Relaxed surfaces of BeCa7Mn8Te8O48 (P3)

Miller indices refer to the conventional cell with roughly a = 10.1 Å, c = 10.1 Å. A slab's termination, or an adsorbate's site, needn't be the most stable one. Unless it was free, the lattice is the bulk crystal's, which may come from another functional.

A (0001) slab (2 Be, 14 Ca, 16 Mn, 96 O and 16 Te atoms, net moment 0.4 μB), relaxed in r2SCAN with the first 75 atoms held:
144
Lattice="10.0721 0 0 -5.035 8.7231 0 0 0 35.2579" pbc="T T F"
Ca -2.499 4.343 12.446
Ca 2.525 4.385 12.446
Ca -0.024 8.715 12.446
Be 0 -0.001 13.881
O 5.999 1.612 13.952
O 3.433 2.721 13.953
O -1.573 2.777 14.014
O 0.637 4.314 13.961
O 5.676 4.389 13.951
O -1.618 6.015 13.961
O 3.418 5.971 14.013
O 0.983 7.117 13.962
O -1.842 8.697 14.013
O 0.798 1.389 14.082
O -4.231 7.337 14.082
O 3.435 8.719 14.082
Mn 5.037 2.907 15.01
Te 0.001 5.814 14.993
Te 2.532 1.436 15.056
Te 7.562 1.473 15.056
Mn -0.027 2.909 15.064
Te 5.015 5.811 15.056
Mn 2.53 7.244 15.064
Mn -2.501 7.29 15.064
O 4.141 1.637 16.084
O 1.572 2.75 16.059
O 6.582 2.766 16.084
O -0.637 4.349 16.083
O 4.384 4.316 16.083
O -3.439 5.984 16.059
O 1.587 5.995 16.084
O -0.95 7.097 16.084
O 1.868 8.708 16.059
O -0.946 1.674 16.163
O 4.058 7.065 16.163
O -3.112 8.703 16.163
Ca 5.033 0.008 17.629
Ca 2.528 4.358 17.629
Ca 7.548 4.353 17.629
Ca -5.035 8.722 17.676
O 5.978 1.635 19.042
O -1.567 2.746 19.036
O 3.464 2.728 19.043
O 0.646 4.34 19.017
O 5.668 4.359 19.042
O -1.599 5.993 19.017
O 3.442 5.992 19.035
O 0.954 7.111 19.018
O -1.873 8.707 19.035
O 0.919 1.624 19.056
O -4.088 7.114 19.057
O 3.171 8.706 19.056
Te 2.508 1.438 20.133
Te 7.572 1.45 20.133
Mn -0.011 2.898 20.12
Mn 5.036 2.906 20.095
Te 0.001 5.814 20.063
Te 5.03 5.83 20.133
Mn -2.519 7.281 20.12
Mn 2.532 7.263 20.12
O -0.644 4.358 21.149
O 1.583 5.984 21.149
O -0.938 7.099 21.15
O 4.126 1.637 21.166
O -0.931 1.685 21.187
O 1.575 2.766 21.166
O 6.589 2.753 21.166
O 4.392 4.328 21.165
O -3.427 5.973 21.166
O 4.04 7.072 21.187
O -3.11 8.684 21.186
O 1.852 8.702 21.165
Ca -2.5 4.342 22.565
Ca 2.525 4.384 22.565
Ca -0.024 8.715 22.565
Ca 7.541 4.319 7.97
Ca -5.027 8.707 7.973
O 0.941 1.672 8.927
O 6.039 1.756 8.909
O -1.506 2.652 8.873
O 3.516 2.73 8.94
O 0.541 4.323 8.86
O 5.63 4.388 8.949
O -1.585 6.034 8.883
O 3.494 6.103 8.917
O -4.051 7.042 8.921
O 1.012 7.109 8.916
O -1.984 8.692 8.865
O 8.176 0.001 8.962
Te 0.04 5.834 9.914
Te 2.557 1.455 9.981
Mn 0.021 2.93 10.005
Mn 5.026 2.901 9.969
Mn -2.498 7.314 10.004
Mn 2.519 7.253 10.001
Te 7.544 1.454 10.061
Te 4.997 5.838 10.078
O 1.593 2.776 11.035
O -0.657 4.381 11.016
O 1.602 5.965 11.046
O -0.92 7.114 11.014
O 4.158 1.618 11.056
O -0.93 1.696 11.069
O 6.611 2.794 11.075
O 4.379 4.332 11.085
O -3.425 5.972 11.057
O 4.053 7.112 11.118
O -3.107 8.712 11.06
O 1.839 8.715 11.083
Be 10.053 0.029 24.049
O 6.019 1.596 24.131
O 3.423 2.723 24.12
O 0.702 4.343 24.145
O 5.672 4.388 24.127
O -1.667 5.985 24.111
O 0.799 1.396 24.23
O -1.562 2.847 24.183
O 3.381 5.921 24.218
O 0.921 7.145 24.161
O -1.818 8.682 24.157
O 8.478 0.043 24.255
O 5.793 7.365 24.257
Te -0.062 5.802 25.121
Te 2.516 1.411 25.165
Te 7.608 1.527 25.238
Mn -0.031 2.927 25.249
Mn 5.076 2.899 25.158
Te 5.015 5.82 25.24
Mn -2.568 7.288 25.226
Mn 2.531 7.258 25.232
O 1.592 2.716 26.235
O -3.465 6.028 26.223
O 6.971 0.028 26.265
O -0.925 1.74 26.331
O 4.104 1.678 26.271
O 6.529 2.715 26.28
O 4.432 4.284 26.272
O -0.535 4.352 26.288
O -1.034 7.041 26.255
O -3.021 8.71 26.34
O 1.406 6.156 26.379
O 3.945 6.91 26.407
Ca 2.482 4.468 27.173
Ca -0.005 8.675 27.199

A (0001) slab (2 Be, 14 Ca, 16 Mn, 96 O and 16 Te atoms), relaxed in r2SCAN with the first 72 atoms held:
144
Lattice="10.0721 0 0 -5.035 8.7231 0 0 0 33.8232" pbc="T T F"
O 0.646 4.341 12.646
O -1.598 5.994 12.646
O 0.955 7.111 12.647
O 0.919 1.625 12.685
O 5.978 1.636 12.672
O -1.567 2.746 12.665
O 3.464 2.728 12.673
O 5.668 4.359 12.672
O 3.442 5.993 12.664
O -4.088 7.115 12.686
O -1.873 8.707 12.664
O 3.171 8.707 12.685
Mn -0.01 2.898 13.749
Mn 5.037 2.907 13.724
Te 0.001 5.815 13.692
Mn -2.519 7.282 13.749
Mn 2.532 7.263 13.749
Te 2.508 1.439 13.762
Te 7.572 1.451 13.762
Te 5.03 5.831 13.762
O 4.127 1.637 14.795
O -0.931 1.686 14.816
O 1.575 2.767 14.795
O 6.589 2.754 14.795
O 4.392 4.328 14.794
O -0.644 4.359 14.778
O -3.427 5.973 14.795
O 1.583 5.984 14.779
O -0.938 7.1 14.779
O 4.041 7.073 14.816
O -3.109 8.685 14.815
O 1.852 8.703 14.794
Ca -2.499 4.343 16.194
Ca 2.525 4.385 16.194
Ca -0.024 8.715 16.194
Be 0 -0.001 17.629
O 5.999 1.612 17.7
O 3.433 2.721 17.701
O 0.637 4.314 17.709
O 5.676 4.389 17.7
O -1.618 6.015 17.709
O 0.983 7.117 17.711
O 0.798 1.389 17.83
O -1.573 2.777 17.762
O 3.418 5.971 17.761
O -4.231 7.337 17.831
O -1.842 8.697 17.761
O 3.435 8.719 17.83
Te 0.001 5.814 18.741
Te 2.532 1.436 18.804
Te 7.562 1.473 18.804
Mn -0.027 2.909 18.812
Mn 5.037 2.907 18.758
Te 5.015 5.811 18.804
Mn 2.53 7.244 18.812
Mn -2.501 7.29 18.812
O 4.141 1.637 19.832
O 1.572 2.75 19.808
O 6.582 2.766 19.832
O -0.637 4.349 19.831
O 4.384 4.316 19.831
O -3.439 5.984 19.807
O 1.587 5.995 19.832
O -0.95 7.097 19.832
O 1.868 8.708 19.807
O -0.946 1.674 19.912
O 4.058 7.065 19.911
O -3.112 8.703 19.911
Ca 5.033 0.008 21.377
Ca 2.528 4.358 21.377
Ca 7.548 4.353 21.377
Ca -5.035 8.722 21.424
Be 10.057 0.007 7.617
O 5.965 1.7 7.58
O 3.485 2.716 7.563
O -1.557 2.763 7.634
O 0.596 4.301 7.577
O 5.587 4.379 7.635
O -1.702 6.075 7.594
O 3.432 6.125 7.63
O 1.014 7.103 7.588
O 0.776 1.395 7.705
O -1.869 8.699 7.653
O 3.428 8.719 7.719
O 5.818 7.36 7.779
Te -0.077 5.82 8.52
Te 2.523 1.473 8.632
Mn 5.051 2.864 8.553
Te 7.598 1.489 8.681
Mn -0.035 2.948 8.663
Mn 2.469 7.173 8.663
Mn -2.488 7.335 8.701
Te 5.022 5.816 8.758
O 1.854 8.704 9.632
O 4.149 1.729 9.71
O 6.578 2.739 9.722
O 1.579 2.788 9.658
O 4.356 4.32 9.734
O -0.646 4.38 9.704
O 1.565 6.005 9.677
O -0.925 7.12 9.706
O 1.955 0.054 9.827
O -0.937 1.672 9.817
O -3.446 6.013 9.751
O 4.013 7.048 9.84
Ca 0.013 0.001 11.236
Ca 5.025 0.02 11.185
Ca 2.525 4.348 11.19
Ca 7.552 4.346 11.176
O 0.616 4.358 22.815
O -1.598 6.06 22.819
O 1.009 7.121 22.84
O 3.196 0.096 22.889
O 0.807 1.631 22.888
O 8.374 2.768 22.907
O 3.52 5.784 22.945
O -4.061 7.167 22.883
O 3.244 8.587 22.896
O 5.865 1.468 23.018
O 3.412 2.843 22.966
O 5.868 4.325 23.02
Te 0.008 5.839 23.823
Te 2.395 1.524 23.94
Mn -0.136 2.929 23.933
Mn 2.599 7.177 23.948
Mn -2.481 7.382 23.92
Te 7.567 1.323 23.958
Mn 5.022 2.867 24.044
Te 5.144 5.837 23.954
O 1.951 0.012 25.026
O 1.418 2.788 25.021
O -0.693 4.44 24.964
O 1.523 5.943 25.007
O -3.337 6.131 25.03
O -0.89 7.155 24.951
O -1.011 1.814 25.087
O 4.063 6.929 25.078
O 2.016 8.521 25.064
O 3.857 1.909 25.205
O 4.811 4.367 25.235
O 6.419 2.308 25.265
Ca 7.376 4.184 25.738
Ca 5.072 0.219 25.795
Ca 2.714 4.327 25.773

A (10-11) slab (2 Be, 14 Ca, 16 Mn, 96 O and 16 Te atoms, net moment 1.1 μB), relaxed in r2SCAN with the first 57 atoms held:
144
Lattice="10.0721 0 0 5.037 13.3594 0 0 0 27.1758" pbc="T T F"
O 9.427 3.688 11.02
O 11.995 10.419 11.047
Mn 10.072 1.949 11.397
Mn 5.025 1.963 11.42
Mn 7.565 8.635 11.435
Mn 12.606 8.665 11.4
O 3.417 6.997 11.646
O 0.941 0.322 11.673
O 5.954 0.326 11.691
O 8.453 7.008 11.712
Ca 2.536 4.758 11.923
Ca 7.56 4.786 11.891
Ca 5.033 11.549 11.983
Ca 10.072 11.578 12.021
O 1.552 2.661 12.213
O 6.61 2.669 12.203
O 4.085 9.312 12.212
O 9.093 9.351 12.288
Te 2.535 1.028 12.525
Te 7.543 1.02 12.534
Te 5.036 7.648 12.471
Te 10.05 7.693 12.515
O 5.672 5.887 12.934
O 10.711 5.928 12.871
O 8.206 12.613 12.934
O 13.234 12.598 12.919
O 4.104 1.979 13.036
O 6.622 8.592 13.047
O 11.668 8.566 13.038
O 9.162 1.932 13.059
O 8.468 4.84 14.135
O 3.462 4.923 14.132
O 5.989 11.543 14.117
O 11.019 11.575 14.14
O 1.85 0.849 14.314
O 6.961 0.853 14.341
O 4.398 7.517 14.293
O 9.419 7.495 14.318
Mn 5.008 5.804 14.718
Mn 10.072 5.762 14.684
Mn 7.567 12.477 14.722
Mn 12.588 12.489 14.707
O 11.034 4.116 14.974
O 8.477 10.825 14.976
O 13.508 10.812 14.963
Ca 10.046 1.917 15.218
O 5.833 4.068 15.229
Ca 7.563 8.694 15.295
Ca 12.583 8.691 15.299
O 6.607 6.455 15.489
O 11.617 6.484 15.492
O 14.169 13.15 15.518
O 9.075 13.16 15.563
Te 7.567 4.837 15.829
Te 2.525 4.861 15.801
Te 5.036 11.488 15.782
Te 10.065 11.551 15.815
O 2.556 5.966 7.155
O 11.084 3.82 7.566
O 6.07 3.937 7.555
O 13.492 10.54 7.571
O 8.511 10.711 7.571
O 6.892 6.463 7.749
O 14.446 13.096 7.692
O 9.463 13.222 7.769
Mn 2.452 4.735 8.141
O 3.455 3.174 8.22
Mn 7.454 4.987 8.22
Mn 4.876 11.59 8.211
O 8.444 3.154 8.333
Mn 9.896 11.703 8.287
O 5.955 9.77 8.355
Ca 2.57 0.931 8.71
Ca 7.663 0.95 8.681
Ca 5.041 7.605 8.661
O 10.821 9.754 8.667
O 9.099 5.506 8.89
O 6.55 12.197 8.898
O 11.638 12.178 8.881
O 4.101 5.457 8.987
Te 5.044 3.816 9.15
Te 7.481 10.531 9.143
Te 9.995 3.835 9.157
Te 12.528 10.506 9.188
O 5.686 2.067 9.599
O 10.73 2.099 9.63
Be 10.042 8.759 9.602
O 13.238 8.757 9.648
O 11.63 4.84 9.717
O 8.445 8.842 9.692
O 6.618 4.774 9.819
O 14.136 11.427 9.828
O 9.034 11.524 9.875
O 10.868 7.944 10.734
O 3.469 1.044 10.83
O 8.502 1.04 10.847
O 6.017 7.691 10.814
O 4.364 3.664 10.955
O 6.863 10.313 10.964
Be 4.998 3.005 16.057
O 8.288 3.128 16.267
O 3.421 3.174 16.279
O 9.171 5.772 16.346
O 5.734 9.75 16.255
O 10.729 9.783 16.266
O 4.087 5.841 16.377
O 6.615 12.424 16.365
O 11.679 12.431 16.387
O 5.833 2.226 17.158
O 3.515 8.68 17.344
O 0.953 2.082 17.464
O 8.512 8.712 17.454
O 1.891 4.701 17.609
O 6.926 4.751 17.634
O 4.382 11.337 17.596
O 9.441 11.369 17.655
Mn 7.642 2.993 18.036
Mn 2.491 2.965 18.116
Mn 5.1 9.626 18.053
Mn 10.068 9.641 18.068
O 8.395 1.325 18.264
O 10.982 7.961 18.345
O 3.365 1.301 18.411
O 5.93 7.96 18.353
Ca 9.978 5.812 18.52
Ca 7.483 12.458 18.476
Ca 12.569 12.474 18.477
Ca 4.948 5.846 18.555
Te 5.107 1.926 18.884
O 4.101 3.59 18.948
O 9.063 3.646 18.864
O 6.594 10.291 18.874
O 11.672 10.252 18.926
Te 12.683 8.596 18.977
Te 10.121 1.846 19.172
Te 7.636 8.561 19.153
O 5.642 0.27 19.416
O 0.635 0.109 19.457
O 6.579 2.886 19.59
O 8.199 6.847 19.572
O 3.079 6.955 19.64
O 1.605 2.965 19.685
O 4.088 9.592 19.656
O 9.178 9.61 19.698

A (01-11) slab (2 Be, 14 Ca, 16 Mn, 96 O and 16 Te atoms, net moment 1 μB), relaxed in r2SCAN with the first 58 atoms held:
144
Lattice="10.0721 0 0 5.0348 13.3604 0 0 0 27.1588" pbc="T T F"
O 5.681 0.127 11.009
Be 5.035 6.736 11.044
Mn 5.025 1.904 11.382
Mn 10.072 1.879 11.392
Mn 7.569 8.567 11.356
Mn 12.601 8.597 11.392
O 4.104 3.504 11.603
O 9.162 3.52 11.654
O 6.631 10.174 11.695
O 11.657 10.186 11.671
Ca 7.546 12.427 11.906
Ca 12.598 12.424 11.902
Ca 10.047 5.654 11.986
O 5.839 7.793 11.962
O 3.468 1.182 12.205
O 8.499 1.2 12.213
O 11.053 7.846 12.207
Te 2.535 2.859 12.469
Te 7.543 2.867 12.478
Te 5.013 9.527 12.482
Te 10.071 9.477 12.52
O 1.85 4.602 12.91
O 6.961 4.629 12.91
O 4.382 11.281 12.944
O 9.434 11.259 12.918
O 0.941 1.913 13.042
O 5.954 1.93 13.041
O 3.416 8.632 13.042
O 8.452 8.565 13.042
O 9.132 5.637 14.134
O 4.039 5.683 14.13
O 6.58 12.293 14.117
O 11.642 12.286 14.145
O 3.169 3.002 14.284
O 8.197 2.985 14.297
O 5.675 9.619 14.28
O 10.707 9.675 14.331
Mn 7.551 4.738 14.668
Mn 2.53 4.75 14.683
Mn 5.035 11.388 14.712
Mn 10.044 11.428 14.675
O 9.125 13.067 14.892
O 6.644 6.385 14.976
O 11.653 6.365 14.979
O 14.212 13.031 14.972
Ca 5.035 1.946 15.173
Ca 10.069 1.904 15.196
Ca 7.571 8.509 15.298
Ca 12.595 8.481 15.266
O 5.983 4.042 15.489
O 11.025 4.015 15.517
O 8.497 10.718 15.46
O 13.503 10.709 15.542
Te 5.028 5.695 15.759
Te 10.071 5.653 15.817
Te 7.56 12.36 15.767
Te 12.602 12.384 15.795
O 6.958 0.813 16.176
O 11.584 6.559 7.546
O 14.128 13.254 7.532
O 6.601 6.543 7.582
O 9.104 13.237 7.559
O 8.178 10.715 7.7
O 13.198 10.719 7.69
O 10.662 4.033 7.805
O 5.685 4.051 7.834
Mn 7.712 12.231 8.202
Mn 12.732 12.241 8.207
O 6.688 0.649 8.337
O 1.66 0.66 8.306
Mn 5.16 5.569 8.269
Mn 10.213 5.559 8.29
O 4.152 7.369 8.254
O 9.216 7.357 8.327
Ca 4.927 9.599 8.636
Ca 7.505 2.849 8.696
Ca 2.461 2.858 8.712
Ca 9.994 9.557 8.686
O 3.453 4.997 8.845
O 6.004 11.673 8.853
O 11.041 11.657 8.886
O 8.485 5.01 8.974
Te 0.078 0.02 9.114
Te 2.6 6.701 9.093
Te 7.639 6.731 9.132
Te 5.116 -0.001 9.161
O 4.392 1.734 9.593
O 9.434 1.751 9.595
O 11.967 8.425 9.619
O 6.958 8.503 9.569
O 8.547 12.379 9.8
O 13.596 12.404 9.791
O 11.11 5.791 9.868
O 5.881 5.98 9.936
O 1.547 2.794 10.808
O 6.611 2.78 10.799
O 9.119 9.483 10.839
O 4.053 9.565 10.812
O 3.452 6.913 10.894
O 0.671 0.144 10.953
O 8.255 6.883 10.954
O 1.86 0.717 16.248
O 4.352 7.42 16.254
O 9.418 7.418 16.264
O 8.473 4.748 16.377
O 3.44 4.752 16.351
O 5.996 11.423 16.394
O 10.86 11.669 16.45
O 9.076 1.791 17.316
O 6.591 8.456 17.325
O 11.64 8.569 17.422
O 4.072 1.867 17.456
O 8.468 12.576 17.527
O 5.696 5.805 17.583
O 10.731 5.824 17.633
Be 10.074 12.496 17.6
O 13.261 12.501 17.579
Mn 2.547 0.932 18.049
Mn 7.49 0.863 17.99
Mn 5.057 7.537 18.016
Mn 10.088 7.594 18.064
O 4.173 9.181 18.188
O 1.587 2.535 18.299
O 6.684 2.5 18.349
O 9.18 9.225 18.315
O 5.874 0.094 18.529
Ca 2.602 4.717 18.488
Ca 7.633 4.715 18.512
Ca 5.025 11.321 18.626
O 0.945 0.233 18.887
O 3.507 6.914 18.932
O 8.522 6.939 18.926
Te 9.966 1.861 18.957
Te 7.502 8.622 18.969
Te 12.609 8.577 19.065
Te 4.949 1.997 19.189
O 4.411 3.734 19.511
O 8.479 0.837 19.601
O 9.503 3.486 19.645
O 6.035 7.573 19.619
O 6.907 10.232 19.58
O 3.35 0.985 19.68
O 11.055 7.624 19.656
O 12.686 9.973 20.188

A (10-10) slab (2 Be, 14 Ca, 16 Mn, 96 O and 16 Te atoms, net moment 2.8 μB), relaxed in r2SCAN with the first 72 atoms held:
144
Lattice="10.0721 0 0 -0.0002 10.119 0 0 0 31.119" pbc="T T F"
Mn 0 2.502 11.94
Mn 5.009 2.557 11.938
Mn 0 7.587 11.94
Mn 5.025 7.613 11.949
O 8.468 1.446 12.126
O 3.462 1.506 12.07
O 1.545 3.576 12.081
O 6.607 3.552 12.097
O 3.468 6.529 12.101
O 8.499 6.536 12.119
O 1.552 8.659 12.094
O 6.61 8.659 12.081
O 0.962 1.445 13.235
O 9.177 3.577 13.21
O 4.09 3.656 13.173
O 0.941 6.535 13.212
O 5.954 6.549 13.223
O 4.104 8.68 13.162
O 9.162 8.659 13.21
Te 2.525 2.549 13.374
Te 7.567 2.549 13.411
Te 2.535 7.626 13.397
Te 7.543 7.626 13.408
O 5.833 1.575 13.458
Be 5.035 1.374 14.848
Ca 10.069 5.122 14.838
Ca 5.035 5.169 14.848
O 8.228 1.506 14.874
O 3.433 1.574 14.851
O 1.866 3.552 14.862
O 6.958 3.656 14.868
O 3.169 6.549 14.864
O 8.197 6.528 14.863
O 1.85 8.658 14.868
O 6.961 8.679 14.886
Ca 10.046 10.058 14.855
O 5.839 1.575 16.233
Mn 2.528 2.557 16.327
Mn 7.569 2.557 16.28
Mn 2.53 7.613 16.307
Mn 7.551 7.613 16.288
O 0.981 1.455 16.453
O 9.12 3.577 16.473
O 4.056 3.656 16.505
O 0.953 6.511 16.459
O 5.982 6.55 16.456
O 9.132 8.643 16.471
O 4.038 8.68 16.498
O 3.416 1.506 17.599
O 8.452 1.454 17.555
O 1.585 3.577 17.575
O 6.631 3.552 17.586
O 3.44 6.528 17.578
O 8.472 6.51 17.577
O 1.581 8.643 17.586
O 6.643 8.659 17.597
Te 5.028 7.626 17.74
Te 5.013 2.549 17.759
Te 10.071 2.486 17.756
Te 10.071 7.556 17.756
O 5.675 1.445 19.181
O 9.434 3.576 19.221
Ca 2.526 5.122 19.212
Ca 7.546 5.122 19.217
O 0.644 6.51 19.229
O 5.666 6.536 19.211
O 9.426 8.642 19.212
O 4.39 8.658 19.242
Ca 2.523 10.058 19.185
Ca 7.571 10.058 19.227
O 0.635 1.454 19.256
O 4.382 3.576 19.254
O 4.015 8.529 7.649
O 1.058 1.497 7.725
O 6.032 1.518 7.725
O 4.039 3.515 7.73
O 9.128 3.478 7.706
O 1.045 6.587 7.665
O 6.004 6.598 7.687
Mn 7.564 7.56 7.721
O 9.127 8.521 7.684
Mn 7.579 2.503 7.754
Mn 2.543 2.512 7.873
Mn 2.529 7.567 7.875
O 8.574 1.271 8.827
O 8.549 6.317 8.806
O 6.58 8.81 8.792
O 3.52 1.383 8.911
O 1.558 3.632 8.914
O 6.585 3.725 8.855
O 3.459 6.492 8.904
O 1.595 8.639 8.905
Te 5.095 2.548 9.02
Te 10.062 2.452 9.014
Te 10.034 7.489 9.004
Te 5.096 7.637 9.006
O 0.682 1.447 10.515
O 5.729 1.508 10.536
O 9.376 3.497 10.497
O 4.377 3.575 10.505
Ca 7.561 5.064 10.53
O 0.677 6.504 10.49
O 5.727 6.569 10.465
O 4.364 8.649 10.462
O 9.39 8.578 10.455
Ca 7.568 10.091 10.499
Ca 2.524 5.059 10.589
Ca 2.538 10.102 10.586
Mn 4.979 2.46 20.691
Mn 10.009 2.508 20.665
Mn 5.1 7.597 20.651
Mn 0.039 7.684 20.697
O 3.37 1.395 20.818
O 8.521 1.353 20.837
O 6.549 3.478 20.849
O 3.515 6.506 20.814
O 6.642 8.65 20.8
O 1.506 3.491 20.906
O 8.554 6.679 20.925
O 1.652 8.639 20.861
O 0.726 1.333 21.915
O 9.045 3.549 21.875
O 6.042 6.566 21.911
O 4.182 8.627 21.877
O 9.172 8.918 21.924
O 5.866 1.399 21.972
O 4.02 3.457 21.963
O 0.92 6.619 21.995
Be 9.265 0.447 22.169
Te 2.428 2.338 22.23
Te 2.61 7.542 22.189
Te 7.467 2.469 22.283
Te 7.569 7.735 22.292
Ca 5.099 5.012 23.182
Ca 9.854 5.136 23.232
O 8.37 1.166 23.278
O 1.621 3.652 23.356
Ca 4.821 10.057 23.434
O 3.266 6.424 23.531
O 6.707 8.824 23.51
O 3.072 1.373 23.636
O 6.857 3.586 23.605
O 8.266 6.631 23.6
O 2.281 8.65 23.71
